Relaxed point defects in CaSnTeO6 (P312)

Each is one defect in a periodic cell, named by the atoms that it adds and removes. Nearby atoms may have rearranged, and its site needn't be the most stable one. Unless it was free, the lattice is the bulk crystal's, which may come from another functional.

Ca in place of one Sn atom (Ca9O48Sn7Te8, charge -2), loosely relaxed in r2SCAN:
72
Lattice="0 0 -10.0131 -5.2821 -9.1489 0 -10.5642 0 0" pbc="T T T"
Ca -5.273 -9.116 -9.952
Ca -7.899 -4.603 -9.952
Ca -2.676 -4.584 -9.951
Ca -5.282 0 -9.968
O -14.677 -7.652 -8.654
O -7.207 -6.338 -8.654
O -4.525 -4.313 -8.656
O -12.432 -9.088 -8.577
O -7.242 -9.09 -8.619
O -9.572 -7.563 -8.577
O -12.275 -6.306 -8.622
O -9.864 -4.482 -8.601
O -12.155 -2.94 -8.6
O -6.893 -2.909 -8.619
O -9.676 -1.728 -8.598
O -4.406 -1.651 -8.574
Te -13.191 -7.634 -7.514
Te -7.935 -7.634 -7.512
Sn -10.566 -6.113 -7.513
Ca -5.281 -6.101 -7.517
Te -10.566 -3.052 -7.513
Te -5.285 -3.037 -7.513
Sn -7.911 -1.521 -7.512
Sn -2.652 -1.515 -7.512
O -13.884 -9.091 -6.407
O -8.696 -9.083 -6.445
O -11.554 -7.565 -6.448
O -6.449 -7.646 -6.371
O -13.919 -6.337 -6.376
O -8.853 -6.303 -6.408
O -11.269 -4.482 -6.427
O -6.037 -4.318 -6.372
O -8.976 -2.943 -6.426
O -3.673 -2.906 -6.409
O -11.453 -1.729 -6.425
O -6.161 -1.655 -6.445
Ca -5.292 -9.115 -5.075
Ca -7.886 -4.585 -5.076
Ca -2.67 -4.602 -5.076
Ca -5.284 -0.002 -5.054
O -12.5 -9.062 -3.585
O -7.217 -9.064 -3.587
O -14.802 -7.52 -3.584
O -9.52 -7.519 -3.586
O -12.314 -6.295 -3.586
O -7.034 -6.296 -3.585
O -9.856 -4.487 -3.592
O -4.576 -4.486 -3.583
O -12.161 -2.948 -3.59
O -6.88 -2.944 -3.587
O -9.676 -1.721 -3.59
O -4.391 -1.721 -3.586
Te -13.203 -7.626 -2.505
Te -7.924 -7.629 -2.507
Sn -10.566 -6.097 -2.507
Sn -5.283 -6.101 -2.505
Te -10.564 -3.053 -2.507
Te -5.284 -3.048 -2.506
Sn -7.926 -1.53 -2.506
Sn -2.638 -1.527 -2.506
O -13.91 -9.064 -1.426
O -8.63 -9.062 -1.424
O -11.609 -7.519 -1.424
O -6.326 -7.52 -1.427
O -14.096 -6.296 -1.426
O -8.817 -6.298 -1.427
O -11.273 -4.486 -1.422
O -5.99 -4.487 -1.427
O -8.969 -2.948 -1.422
O -3.685 -2.942 -1.426
O -11.452 -1.723 -1.423
O -6.172 -1.721 -1.423

Ca in place of one Sn atom (Ca9O48Sn7Te8, charge -1, atomic moments summing to 0.9 μB), loosely relaxed in r2SCAN:
72
Lattice="0 0 -10.0131 -5.2821 -9.1489 0 -10.5642 0 0" pbc="T T T"
Ca -5.288 -9.138 -9.981
Ca -7.914 -4.581 -9.982
Ca -2.652 -4.585 -9.98
O -4.528 -4.324 -8.656
O -12.429 -9.09 -8.578
O -7.248 -9.079 -8.605
O -14.672 -7.66 -8.639
O -9.57 -7.565 -8.576
O -12.275 -6.317 -8.614
O -7.216 -6.332 -8.63
O -9.864 -4.481 -8.598
O -12.157 -2.941 -8.6
O -6.887 -2.9 -8.625
O -9.678 -1.726 -8.598
O -4.397 -1.649 -8.595
Te -13.169 -7.647 -7.506
Te -7.955 -7.644 -7.493
Sn -10.561 -6.101 -7.511
Ca -5.275 -6.103 -7.515
Te -10.57 -3.049 -7.512
Te -5.275 -3.015 -7.54
Sn -7.926 -1.528 -7.513
Sn -2.647 -1.524 -7.513
O -6.157 -1.657 -6.455
O -13.875 -9.088 -6.406
O -8.693 -9.091 -6.433
O -11.548 -7.564 -6.442
O -6.446 -7.642 -6.375
O -13.916 -6.338 -6.383
O -8.854 -6.309 -6.4
O -11.269 -4.483 -6.428
O -6.048 -4.306 -6.399
O -8.977 -2.944 -6.426
O -3.685 -2.911 -6.421
O -11.457 -1.728 -6.425
Ca -5.283 -9.135 -5.044
Ca -7.912 -4.583 -5.042
Ca -2.656 -4.58 -5.045
Ca -5.28 -0.005 -5.015
O -12.501 -9.061 -3.587
O -7.219 -9.063 -3.585
O -14.803 -7.517 -3.588
O -9.519 -7.519 -3.588
O -12.314 -6.297 -3.587
O -7.033 -6.296 -3.588
O -9.858 -4.486 -3.592
O -4.581 -4.489 -3.593
O -12.158 -2.945 -3.593
O -6.878 -2.939 -3.59
O -9.675 -1.723 -3.592
O -4.39 -1.725 -3.59
Te -13.207 -7.626 -2.505
Te -7.925 -7.625 -2.506
Sn -10.563 -6.098 -2.507
Sn -5.283 -6.1 -2.506
Te -10.564 -3.051 -2.507
Te -5.281 -3.053 -2.508
Sn -7.928 -1.526 -2.506
Sn -2.638 -1.531 -2.506
O -13.911 -9.062 -1.421
O -8.625 -9.063 -1.425
O -11.611 -7.516 -1.424
O -6.329 -7.515 -1.42
O -14.098 -6.298 -1.421
O -8.817 -6.299 -1.421
O -11.268 -4.486 -1.421
O -5.99 -4.487 -1.425
O -8.97 -2.944 -1.42
O -3.685 -2.946 -1.426
O -11.455 -1.725 -1.42
O -6.173 -1.724 -1.428
Ca -5.279 0.001 -0.001

Te in place of one O atom (Ca8O47Sn8Te9, charge +2), loosely relaxed in r2SCAN:
72
Lattice="0 0 -10.0131 -5.2821 -9.1489 0 -10.5642 0 0" pbc="T T T"
Ca -10.642 -9.119 -9.984
O -12.156 -6.354 -8.674
O -9.814 -4.52 -8.679
O -12.046 -2.953 -8.691
O -6.711 -2.993 -8.708
O -4.288 -1.712 -8.683
O -7.094 -9.035 -8.649
O -9.425 -7.568 -8.583
O -6.926 -6.278 -8.634
O -4.466 -4.501 -8.646
O -9.576 -1.704 -8.584
O -12.513 -9.091 -8.543
O -14.721 -7.564 -8.518
Sn -2.528 -1.532 -7.662
Te -7.801 -7.606 -7.57
Te -10.484 -3.099 -7.57
Te -5.127 -3.061 -7.574
Sn -7.764 -1.694 -7.617
Te -13.069 -7.528 -7.513
Sn -10.433 -6.099 -7.522
Sn -5.183 -6.07 -7.518
O -13.943 -6.117 -6.509
O -11.214 -4.504 -6.478
O -5.875 -4.451 -6.461
O -8.861 -3.103 -6.539
O -3.547 -2.899 -6.497
O -11.367 -1.769 -6.505
O -6.011 -1.729 -6.518
O -8.338 -9.088 -6.403
O -11.452 -7.512 -6.425
O -6.231 -7.467 -6.448
O -8.703 -6.328 -6.442
Te -8.631 -0.102 -5.484
Ca -4.991 -0.037 -5.064
Ca -7.882 -4.617 -5.019
Ca -2.628 -4.455 -5.016
Ca -0.88 -0.085 -5.003
O -12.69 -9.054 -3.904
O -7.157 -6.364 -3.551
O -12.446 -6.256 -3.618
O -4.662 -4.508 -3.595
O -9.941 -4.43 -3.622
O -6.934 -2.916 -3.626
O -1.661 -2.793 -3.578
O -9.733 -1.663 -3.562
O -9.626 -7.497 -3.532
O -4.36 -7.501 -3.549
O -4.409 -1.743 -3.549
O -7.555 -9.075 -3.442
Sn -10.66 -6.042 -2.565
Te -13.333 -7.525 -2.497
Sn -5.42 -6.09 -2.487
Te -5.341 -3.059 -2.526
Te -10.643 -3.009 -2.507
Sn -7.981 -1.588 -2.475
Te -8.077 -7.6 -2.365
Sn -2.75 -1.535 -2.298
O -13.876 -9.062 -1.497
O -11.695 -7.539 -1.53
O -11.378 -4.458 -1.477
O -6.219 -1.677 -1.469
O -6.433 -7.508 -1.366
O -8.97 -6.251 -1.36
O -3.658 -6.295 -1.363
O -6.099 -4.46 -1.449
O -3.786 -3.008 -1.371
O -9.049 -2.947 -1.402
O -11.496 -1.694 -1.363
O -8.739 -9.033 -1.253
Ca -15.778 -9.122 -0.013
Ca -13.17 -4.598 -0.003
Ca -7.92 -4.599 -0.014

Te in place of one O atom (Ca8O47Sn8Te9, charge +4), loosely relaxed in r2SCAN:
72
Lattice="0 0 -10.0131 -5.2821 -9.1489 0 -10.5642 0 0" pbc="T T T"
O -7.288 -0.186 -9.054
O -4.313 -7.346 -8.852
O -6.744 -3.158 -8.752
O -12.152 -6.434 -8.694
O -4.359 -1.732 -8.665
O -7.242 -8.997 -8.615
O -9.878 -4.508 -8.56
O -12.166 -2.932 -8.615
O -9.739 -1.667 -8.611
O -6.986 -6.268 -8.526
O -9.534 -7.544 -8.424
O -4.367 -4.498 -8.44
Te -13.23 -7.837 -8.112
Sn -7.888 -1.811 -7.868
Sn -2.624 -1.473 -7.589
Te -10.604 -3.072 -7.513
Te -5.226 -3.028 -7.544
Te -7.854 -7.587 -7.445
Sn -10.512 -6.102 -7.355
Sn -5.246 -6.039 -7.429
O -6.279 -1.625 -6.646
O -8.96 -2.891 -6.492
O -8.434 -9.048 -6.35
O -6.165 -7.551 -6.426
O -11.322 -4.488 -6.409
O -5.944 -4.398 -6.4
O -3.77 -2.681 -6.357
O -11.493 -1.769 -6.437
O -8.72 -6.269 -6.34
O -14.058 -6.117 -6.137
O -11.469 -7.445 -6.019
Te -13.227 -7.588 -5.204
Ca -7.891 -4.5 -4.989
Ca -2.723 -4.16 -4.978
Ca -4.976 -0.223 -5.016
Ca -0.349 -0.218 -4.894
O -12.529 -6.427 -3.739
O -9.897 -4.489 -3.658
O -7.364 -9.097 -3.57
O -9.598 -7.586 -3.568
O -7.088 -6.325 -3.616
O -6.838 -2.903 -3.581
O -12.098 -2.786 -3.627
O -9.625 -1.71 -3.556
O -12.513 -8.988 -3.457
O -14.794 -7.583 -3.535
O -4.584 -4.506 -3.549
O -4.322 -1.815 -3.539
Sn -10.566 -6.1 -2.587
Te -7.971 -7.635 -2.506
Sn -5.367 -6.073 -2.515
Te -10.554 -3.061 -2.52
Te -5.282 -3.067 -2.445
Sn -7.914 -1.595 -2.433
Sn -2.642 -1.555 -2.385
Te -13.295 -7.677 -2.222
O -11.369 -4.533 -1.56
O -6.356 -7.51 -1.455
O -11.648 -7.41 -1.378
O -14.176 -6.279 -1.362
O -8.889 -6.342 -1.426
O -6.029 -4.491 -1.396
O -8.982 -3.027 -1.408
O -11.445 -1.793 -1.37
O -6.152 -1.691 -1.401
O -13.989 -9.142 -1.304
O -8.565 -9.06 -1.348
O -3.699 -2.975 -1.348
Ca -0.198 -0.018 -0.052
Ca -10.398 -9.13 -0.03
Ca -7.961 -4.734 -0.031
Ca -13.156 -4.53 -0.003

Te in place of one O atom (Ca8O47Sn8Te9, charge +6), loosely relaxed in r2SCAN:
72
Lattice="0 0 -10.0131 -5.2821 -9.1489 0 -10.5642 0 0" pbc="T T T"
Ca -7.788 -4.706 -9.978
Ca -5.265 -0.096 -9.967
O -12.123 -6.23 -8.793
O -14.761 -7.463 -8.655
O -12.091 -3.088 -8.75
O -6.763 -3.086 -8.689
O -4.391 -1.852 -8.657
O -1.874 -0.021 -8.667
O -12.682 -9.125 -8.571
O -6.966 -6.413 -8.568
O -9.711 -4.581 -8.643
O -9.684 -1.759 -8.641
O -9.465 -7.695 -8.538
O -4.509 -4.595 -8.465
Te -13.088 -7.443 -7.821
Sn -7.888 -1.773 -7.726
Sn -2.612 -1.682 -7.722
Te -10.538 -3.198 -7.621
Te -7.818 -7.773 -7.533
Sn -10.371 -6.184 -7.528
Te -5.25 -3.118 -7.467
Sn -5.299 -6.141 -7.407
O -11.674 -7.641 -6.551
O -11.189 -4.645 -6.498
O -8.97 -2.961 -6.483
O -11.535 -2.027 -6.536
O -6.232 -1.707 -6.519
O -6.182 -7.694 -6.436
O -14.028 -6.543 -6.373
O -8.717 -6.503 -6.374
O -5.995 -4.515 -6.363
O -3.678 -2.926 -6.416
O -3.075 -0.103 -6.407
Ca -1.004 -0.469 -5.095
Ca -4.968 -0.023 -5.105
Te -13.887 -8.694 -4.978
Ca -7.983 -4.598 -5.028
Ca -13.106 -4.422 -5.017
O -9.361 -1.028 -4.082
O -12.413 -8.856 -3.776
O -14.62 -7.476 -3.699
O -6.914 -2.885 -3.682
O -7.094 -6.305 -3.614
O -4.574 -4.481 -3.616
O -9.988 -4.318 -3.552
O -1.556 -2.642 -3.615
O -4.38 -1.703 -3.609
O -7.441 -9.015 -3.451
O -9.574 -7.447 -3.535
O -12.354 -6.181 -3.45
Te -5.315 -3.016 -2.581
Sn -7.899 -1.505 -2.577
Sn -10.531 -6.024 -2.481
Sn -5.406 -6.005 -2.546
Te -7.992 -7.541 -2.415
Te -13.137 -7.427 -2.254
Te -10.779 -3.07 -2.339
Sn -2.789 -1.419 -2.318
O -9.115 -2.708 -1.553
O -13.845 -9.007 -1.524
O -6.052 -4.4 -1.479
O -6.196 -1.633 -1.525
O -6.326 -7.457 -1.44
O -3.707 -6.266 -1.367
O -8.834 -6.174 -1.382
O -3.775 -2.915 -1.409
O -8.689 -8.932 -1.272
O -11.556 -7.452 -1.296
O -11.389 -4.5 -1.336
O -0.986 -1.663 -1.334
Ca -5.276 -9.107 -0.022
Ca -2.812 -4.493 -0.007

Te in place of one O atom (Ca8O47Sn8Te9, charge -2), loosely relaxed in r2SCAN:
72
Lattice="0 0 -10.0131 -5.2821 -9.1489 0 -10.5642 0 0" pbc="T T T"
O -7.106 -9.03 -8.667
O -9.832 -4.513 -8.709
O -4.531 -4.463 -8.672
O -12.111 -2.967 -8.722
O -4.352 -1.676 -8.689
O -14.713 -7.462 -8.56
O -9.441 -7.546 -8.617
O -12.191 -6.315 -8.628
O -6.943 -6.266 -8.639
O -6.816 -2.951 -8.631
O -9.623 -1.726 -8.637
O -12.473 -9.047 -8.545
Sn -2.577 -1.519 -7.682
Te -7.831 -7.606 -7.583
Te -10.528 -3.081 -7.61
Te -5.19 -3.035 -7.58
Te -13.084 -7.527 -7.471
Sn -10.444 -6.078 -7.539
Sn -5.196 -6.049 -7.51
Sn -7.852 -1.592 -7.533
O -8.928 -3.123 -6.551
O -6.27 -7.463 -6.474
O -8.697 -6.281 -6.474
O -13.965 -6.05 -6.508
O -11.245 -4.483 -6.508
O -5.917 -4.446 -6.462
O -3.579 -2.909 -6.533
O -11.442 -1.777 -6.531
O -6.02 -1.742 -6.477
O -8.42 -9.072 -6.441
O -11.411 -7.448 -6.431
Te -8.561 -0.014 -5.527
Ca -7.899 -4.559 -4.982
Ca -2.592 -4.42 -4.985
Ca -5.153 -0.056 -4.91
Ca -0.777 -0.047 -4.949
O -4.883 -7.676 -3.754
O -12.295 -5.995 -3.631
O -4.605 -4.574 -3.608
O -9.829 -4.334 -3.566
O -12.094 -2.684 -3.6
O -7.642 -9.037 -3.491
O -9.682 -7.428 -3.494
O -7.305 -6.246 -3.48
O -6.866 -3.02 -3.514
O -4.34 -1.868 -3.53
O -9.56 -1.604 -3.516
O -6.615 -0.134 -3.184
Sn -5.412 -6.229 -2.579
Te -13.206 -7.639 -2.53
Sn -10.667 -5.919 -2.511
Te -5.257 -3.187 -2.464
Te -10.522 -2.894 -2.481
Te -8.14 -7.57 -2.363
Sn -7.777 -1.533 -2.361
Sn -2.71 -1.52 -2.312
O -3.756 -6.383 -1.378
O -5.995 -4.613 -1.421
O -11.311 -4.28 -1.425
O -3.626 -3.094 -1.39
O -8.956 -2.912 -1.357
O -11.43 -1.554 -1.393
O -8.801 -9.055 -1.278
O -6.535 -7.532 -1.342
O -11.714 -7.214 -1.311
O -8.992 -6.23 -1.295
O -6.083 -1.964 -1.237
O -8.451 -0.013 -1.207
Ca -10.767 -9.062 -0.091
Ca -13.194 -4.773 -0.093
Ca -15.704 -9.02 -0.045
Ca -7.869 -4.562 -0.039

Te in place of one O atom (Ca8O47Sn8Te9, charge +3, atomic moments summing to 0.7 μB), loosely relaxed in r2SCAN:
72
Lattice="0 0 -10.0131 -5.2821 -9.1489 0 -10.5642 0 0" pbc="T T T"
Ca -7.933 -4.605 -9.976
O -7.269 -0.116 -9.119
O -4.33 -7.34 -8.87
O -12.126 -6.374 -8.783
O -7.228 -9.035 -8.628
O -9.877 -4.549 -8.589
O -12.172 -2.965 -8.638
O -6.876 -2.979 -8.578
O -9.728 -1.758 -8.614
O -4.386 -1.727 -8.641
O -7.004 -6.279 -8.543
O -4.492 -4.471 -8.503
O -9.533 -7.593 -8.444
Te -13.203 -7.797 -8.183
Sn -2.63 -1.52 -7.599
Te -7.852 -7.621 -7.472
Te -10.595 -3.11 -7.538
Te -5.286 -3.005 -7.507
Sn -7.961 -1.594 -7.522
Sn -10.506 -6.122 -7.409
Sn -5.26 -6.031 -7.444
O -11.347 -4.535 -6.451
O -6.162 -1.629 -6.465
O -8.416 -9.079 -6.361
O -6.166 -7.563 -6.448
O -8.726 -6.313 -6.363
O -5.968 -4.422 -6.384
O -9.023 -3.014 -6.432
O -3.733 -2.777 -6.4
O -11.505 -1.814 -6.447
O -3.536 -6.063 -6.118
O -11.432 -7.43 -6.019
Te -13.221 -7.564 -5.298
Ca -7.906 -4.549 -4.996
Ca -2.689 -4.173 -4.982
Ca -4.948 -0.164 -4.988
Ca -0.355 -0.229 -4.935
O -12.509 -6.437 -3.75
O -9.915 -4.494 -3.652
O -7.351 -9.074 -3.559
O -14.801 -7.582 -3.553
O -7.06 -6.319 -3.593
O -6.847 -2.943 -3.581
O -12.109 -2.781 -3.623
O -9.639 -1.713 -3.575
O -12.504 -9.016 -3.505
O -9.563 -7.548 -3.545
O -4.56 -4.507 -3.538
O -4.326 -1.808 -3.549
Te -7.948 -7.612 -2.471
Sn -10.554 -6.092 -2.544
Sn -5.338 -6.08 -2.497
Te -10.562 -3.056 -2.525
Te -5.28 -3.07 -2.457
Sn -7.916 -1.597 -2.466
Sn -2.644 -1.534 -2.394
Te -13.276 -7.686 -2.288
O -11.379 -4.519 -1.548
O -13.981 -9.14 -1.358
O -6.327 -7.524 -1.432
O -11.634 -7.446 -1.414
O -14.138 -6.296 -1.381
O -8.85 -6.297 -1.4
O -6.004 -4.49 -1.382
O -8.987 -3.018 -1.43
O -3.701 -2.946 -1.352
O -11.447 -1.78 -1.381
O -6.162 -1.708 -1.417
O -8.574 -9.046 -1.347
Ca -2.635 -4.52 -0.002
Ca -0.138 -0.068 -0.026
Ca -5.135 -0.029 -0.033

Te in place of one O atom (Ca8O47Sn8Te9, charge +1, atomic moments summing to 0.7 μB), loosely relaxed in r2SCAN:
72
Lattice="0 0 -10.0131 -5.2821 -9.1489 0 -10.5642 0 0" pbc="T T T"
Ca -10.625 -9.128 -10.001
O -12.173 -6.332 -8.7
O -9.835 -4.537 -8.697
O -4.509 -4.49 -8.667
O -12.08 -2.964 -8.695
O -6.752 -2.984 -8.696
O -4.306 -1.718 -8.679
O -12.511 -9.083 -8.622
O -7.117 -9.052 -8.635
O -9.434 -7.578 -8.59
O -14.746 -7.511 -8.609
O -6.959 -6.289 -8.631
O -9.61 -1.747 -8.638
Te -7.823 -7.621 -7.557
Te -13.101 -7.537 -7.583
Te -10.503 -3.109 -7.59
Te -5.165 -3.064 -7.574
Sn -7.81 -1.655 -7.628
Sn -2.555 -1.546 -7.642
Sn -10.452 -6.111 -7.539
Sn -5.206 -6.073 -7.54
O -13.964 -6.114 -6.553
O -8.885 -3.119 -6.561
O -11.475 -7.509 -6.471
O -6.242 -7.482 -6.454
O -11.231 -4.515 -6.494
O -5.906 -4.466 -6.469
O -3.573 -2.929 -6.5
O -11.399 -1.798 -6.51
O -6.03 -1.734 -6.523
O -8.379 -9.097 -6.393
O -8.721 -6.33 -6.442
Te -8.595 -0.058 -5.589
Ca -7.891 -4.6 -5.018
Ca -2.625 -4.499 -5.021
Ca -0.796 -0.121 -5.003
Ca -5.076 -0.02 -5.042
O -12.511 -9.029 -3.575
O -7.127 -6.352 -3.556
O -12.421 -6.263 -3.579
O -4.65 -4.503 -3.602
O -9.928 -4.432 -3.619
O -6.935 -2.911 -3.601
O -1.646 -2.798 -3.595
O -9.72 -1.649 -3.562
O -7.513 -9.064 -3.461
O -14.879 -7.531 -3.513
O -9.612 -7.486 -3.528
O -4.418 -1.736 -3.549
Sn -5.372 -6.106 -2.493
Sn -10.649 -6.036 -2.533
Te -5.34 -3.067 -2.518
Te -10.62 -2.995 -2.516
Sn -7.962 -1.53 -2.452
Te -13.279 -7.569 -2.445
Te -8.054 -7.592 -2.382
Sn -2.742 -1.53 -2.332
O -11.356 -4.43 -1.47
O -13.896 -9.051 -1.386
O -11.67 -7.461 -1.414
O -6.421 -7.505 -1.37
O -3.626 -6.283 -1.362
O -8.935 -6.24 -1.365
O -6.073 -4.486 -1.446
O -3.765 -3.004 -1.387
O -9.029 -2.935 -1.413
O -11.496 -1.685 -1.382
O -6.206 -1.724 -1.419
O -8.722 -9.03 -1.278
Ca -15.806 -9.13 -0.011
Ca -13.18 -4.597 -0.018
Ca -7.915 -4.582 -0.02

Te in place of one O atom (Ca8O47Sn8Te9, charge +5, atomic moments summing to 0.7 μB), loosely relaxed in r2SCAN:
72
Lattice="0 0 -10.0131 -5.2821 -9.1489 0 -10.5642 0 0" pbc="T T T"
O -12.017 -2.964 -8.75
O -7.118 -8.98 -8.729
O -12.11 -6.206 -8.737
O -4.388 -1.76 -8.746
O -9.439 -7.486 -8.599
O -14.691 -7.435 -8.623
O -6.951 -6.28 -8.556
O -9.677 -4.404 -8.57
O -6.753 -3.042 -8.647
O -9.59 -1.634 -8.574
O -4.428 -4.532 -8.542
O -12.579 -9.057 -8.398
Sn -2.574 -1.513 -7.937
Te -13.06 -7.382 -7.681
Sn -7.809 -1.71 -7.614
Te -7.839 -7.635 -7.536
Sn -5.253 -6.083 -7.464
Sn -10.373 -6.018 -7.524
Te -5.162 -3.07 -7.539
Te -10.501 -3.011 -7.548
O -8.572 -9.142 -6.576
O -11.587 -7.419 -6.484
O -11.216 -4.447 -6.479
O -3.522 -2.855 -6.535
O -11.462 -1.663 -6.548
O -6.091 -1.699 -6.499
O -6.204 -7.604 -6.42
O -14.054 -6.438 -6.368
O -8.709 -6.355 -6.379
O -5.851 -4.447 -6.378
O -8.954 -2.821 -6.364
Ca -10.646 -9.01 -5.042
Ca -13.127 -4.709 -5.013
Ca -7.86 -4.556 -4.999
Ca -2.55 -1.435 -5.019
Te -15.465 -9.113 -4.872
O -12.556 -9.058 -3.715
O -14.858 -7.641 -3.672
O -12.283 -6.356 -3.651
O -9.909 -4.391 -3.668
O -6.778 -2.889 -3.655
O -9.671 -1.532 -3.652
O -9.487 -7.523 -3.585
O -7.014 -6.318 -3.638
O -4.493 -4.469 -3.601
O -12.197 -2.834 -3.497
O -4.249 -1.665 -3.511
O -7.208 -9.103 -3.436
Sn -10.524 -6.058 -2.555
Te -13.122 -7.652 -2.52
Te -7.912 -7.569 -2.47
Sn -5.31 -6.057 -2.547
Te -10.573 -3.029 -2.491
Te -5.219 -3.03 -2.521
Sn -7.823 -1.528 -2.537
Sn -2.623 -1.471 -2.108
O -11.567 -7.486 -1.451
O -14.113 -6.357 -1.547
O -8.802 -6.218 -1.457
O -11.251 -4.471 -1.452
O -5.95 -4.451 -1.461
O -8.93 -2.905 -1.54
O -6.1 -1.68 -1.457
O -13.803 -9.072 -1.447
O -6.304 -7.454 -1.422
O -8.621 -8.942 -1.281
O -3.687 -2.966 -1.328
O -11.34 -1.698 -1.327
Ca -13.19 -4.626 -0.098
Ca -7.841 -4.607 -0.058
Ca -10.587 -9.076 -0.006
Ca -15.709 -9.045 -0.048

Te in place of one O atom (Ca8O47Sn8Te9, charge -1, atomic moments summing to 0.9 μB), loosely relaxed in r2SCAN:
72
Lattice="0 0 -10.0131 -5.2821 -9.1489 0 -10.5642 0 0" pbc="T T T"
O -12.196 -6.292 -8.658
O -9.852 -4.509 -8.716
O -4.525 -4.478 -8.663
O -6.786 -2.972 -8.664
O -12.115 -2.946 -8.687
O -9.629 -1.751 -8.664
O -4.321 -1.704 -8.672
O -12.462 -9.05 -8.601
O -7.125 -9.043 -8.618
O -14.726 -7.477 -8.599
O -9.425 -7.543 -8.612
O -6.951 -6.286 -8.624
Sn -10.441 -6.077 -7.555
Te -10.527 -3.078 -7.595
Te -5.18 -3.054 -7.57
Sn -7.841 -1.611 -7.61
Sn -2.579 -1.525 -7.611
Te -7.837 -7.61 -7.543
Te -13.088 -7.531 -7.539
Sn -5.201 -6.073 -7.523
O -8.908 -3.133 -6.575
O -11.424 -7.449 -6.476
O -8.707 -6.28 -6.457
O -13.965 -6.081 -6.534
O -11.24 -4.49 -6.504
O -5.917 -4.467 -6.465
O -3.58 -2.937 -6.498
O -11.421 -1.772 -6.494
O -6.024 -1.748 -6.506
O -8.453 -9.069 -6.405
O -6.261 -7.476 -6.443
Te -8.497 -0.025 -5.608
Ca -7.892 -4.563 -4.995
Ca -2.599 -4.489 -4.988
Ca -5.216 -0.012 -4.959
Ca -0.69 -0.072 -4.923
O -4.509 -7.597 -3.576
O -12.328 -6.162 -3.612
O -4.626 -4.515 -3.595
O -9.879 -4.386 -3.587
O -1.594 -2.758 -3.593
O -7.532 -9.047 -3.471
O -9.626 -7.453 -3.513
O -7.169 -6.311 -3.54
O -6.903 -2.948 -3.545
O -4.4 -1.766 -3.523
O -9.653 -1.628 -3.527
O -6.852 -0.002 -3.241
Sn -5.365 -6.154 -2.511
Sn -10.652 -5.984 -2.503
Te -5.304 -3.109 -2.478
Te -10.572 -2.948 -2.494
Te -13.232 -7.605 -2.429
Te -8.074 -7.573 -2.386
Sn -7.878 -1.517 -2.381
Sn -2.725 -1.522 -2.335
O -6.468 -7.512 -1.354
O -8.924 -6.214 -1.351
O -6.04 -4.54 -1.428
O -11.333 -4.352 -1.441
O -3.695 -3.034 -1.386
O -8.992 -2.935 -1.385
O -11.472 -1.626 -1.384
O -8.743 -9.031 -1.29
O -11.649 -7.283 -1.271
O -3.692 -6.275 -1.331
O -6.149 -1.856 -1.292
O -13.865 -9.13 -1.244
Ca -15.793 -9.085 -0.005
Ca -10.658 -9.09 -0.029
Ca -13.182 -4.648 -0.037
Ca -7.892 -4.569 -0.019

Te in place of one Ca atom (Ca7O48Sn8Te9, charge +4), loosely relaxed in r2SCAN:
72
Lattice="0 0 -10.0131 -5.2821 -9.1489 0 -10.5642 0 0" pbc="T T T"
Ca -7.926 -4.587 -10.005
Ca -2.661 -4.587 -10.004
Ca -5.293 -0.026 -10.003
Te -0.011 -0.018 -10.005
O -6.934 -9.129 -8.824
O -15.004 -7.763 -8.823
O -9.789 -1.459 -8.823
O -12.508 -9.084 -8.688
O -7.039 -6.304 -8.688
O -12.182 -2.961 -8.686
O -9.48 -7.52 -8.645
O -12.338 -6.361 -8.645
O -9.908 -4.467 -8.646
O -4.594 -4.502 -8.641
O -6.887 -2.953 -8.644
O -4.4 -1.743 -8.641
Te -13.165 -7.7 -7.562
Te -7.906 -7.566 -7.562
Sn -5.316 -6.1 -7.612
Te -10.656 -3.082 -7.562
Sn -2.654 -1.571 -7.611
Sn -7.912 -1.529 -7.615
Sn -10.575 -6.117 -7.536
Te -5.297 -3.067 -7.533
O -8.541 -9.077 -6.605
O -14.156 -6.397 -6.605
O -9.03 -2.875 -6.606
O -13.924 -9.098 -6.505
O -11.61 -7.558 -6.461
O -6.319 -7.523 -6.502
O -8.81 -6.293 -6.461
O -11.305 -4.501 -6.459
O -5.995 -4.518 -6.467
O -3.691 -2.945 -6.466
O -11.487 -1.731 -6.499
O -6.204 -1.737 -6.466
Ca -7.89 -4.564 -4.998
Ca -2.697 -4.565 -4.998
Ca -5.295 -0.068 -4.998
Ca -0.011 -0.017 -4.997
O -7.228 -9.096 -3.491
O -9.54 -7.554 -3.536
O -14.829 -7.522 -3.493
O -12.339 -6.291 -3.537
O -9.844 -4.498 -3.536
O -4.595 -4.516 -3.532
O -6.897 -2.945 -3.531
O -9.664 -1.725 -3.49
O -4.383 -1.733 -3.533
O -12.608 -9.075 -3.391
O -6.994 -6.397 -3.388
O -12.121 -2.872 -3.394
Sn -10.576 -6.113 -2.459
Te -5.29 -3.062 -2.465
Te -7.987 -7.7 -2.433
Te -13.24 -7.565 -2.434
Sn -5.268 -6.1 -2.384
Te -10.499 -3.08 -2.434
Sn -7.929 -1.567 -2.383
Sn -2.676 -1.528 -2.385
O -8.813 -6.36 -1.35
O -11.247 -4.465 -1.351
O -5.99 -4.5 -1.357
O -3.697 -2.955 -1.356
O -6.183 -1.741 -1.355
O -8.643 -9.084 -1.308
O -11.668 -7.518 -1.349
O -14.11 -6.304 -1.309
O -8.97 -2.958 -1.31
O -14.215 -9.127 -1.171
O -6.143 -7.764 -1.17
O -11.364 -1.458 -1.173
